Relaxed surfaces of AlTe (C2/m)

Miller indices refer to the conventional cell with roughly a = 17.3 Å, b = 4.1 Å, c = 10.4 Å, beta = 105.0°. A slab's termination, or an adsorbate's site, needn't be the most stable one. Unless it was free, the lattice is the bulk crystal's, which may come from another functional.

A (20-1) slab (12 Al and 12 Te atoms), relaxed in r2SCAN+rVV10:
24
Lattice="4.0549 0 0 2.0275 11.6531 0 0 0 27.3884" pbc="T T F"
Te 4.055 5.368 6.873
Te 2.027 1.737 7.726
Te 2.027 8.897 7.926
Al 2.027 4.343 8.262
Al 4.055 7.325 8.671
Al 4.055 1.186 9.38
Al 2.027 10.428 10.126
Al 2.027 4.299 10.809
Al 4.055 7.263 11.218
Te 4.055 2.734 11.567
Te 4.055 9.864 11.779
Te 2.027 6.245 12.608
Te 2.027 1.015 14.781
Te 2.027 9.049 15.609
Te 4.055 4.525 15.821
Al 2.027 11.65 16.171
Al 2.027 2.961 16.58
Al 4.055 8.484 17.262
Al 4.055 6.073 18.008
Al 2.027 11.587 18.718
Al 2.027 2.916 19.126
Te 4.055 10.015 19.463
Te 2.027 5.522 19.662
Te 4.055 1.891 20.515

A (20-1) slab (18 Al and 18 Te atoms), relaxed in r2SCAN+rVV10 with the first 14 atoms held:
36
Lattice="4.0549 0 0 2.0275 11.6531 0 0 0 34.8181" pbc="T T F"
Te 2.027 6.278 12.829
Te 2.027 0.981 14.56
Te 2.027 9.054 15.439
Te 4.055 4.453 15.626
Al 2.027 11.65 15.942
Al 2.027 2.896 16.359
Al 4.055 8.475 17.06
Al 4.055 6.043 17.758
Al 2.027 11.623 18.459
Al 2.027 2.868 18.876
Te 4.055 10.066 19.192
Te 2.027 5.464 19.379
Te 4.055 1.884 20.258
Te 2.027 8.24 21.989
Te 4.055 5.405 7.004
Te 2.027 1.789 7.844
Te 2.027 8.887 8.066
Al 2.027 4.392 8.395
Al 4.055 7.324 8.838
Al 4.055 1.228 9.491
Al 2.027 10.46 10.225
Al 2.027 4.392 10.945
Al 4.055 7.261 11.396
Te 4.055 2.805 11.654
Te 4.055 9.879 11.865
Te 4.055 4.64 22.953
Te 2.027 0.06 23.164
Al 4.055 7.257 23.423
Al 2.027 10.127 23.873
Al 2.027 4.059 24.593
Al 2.027 1.637 25.327
Al 4.055 7.195 25.98
Al 2.027 10.126 26.423
Te 2.027 5.631 26.752
Te 4.055 1.076 26.974
Te 4.055 9.114 27.814
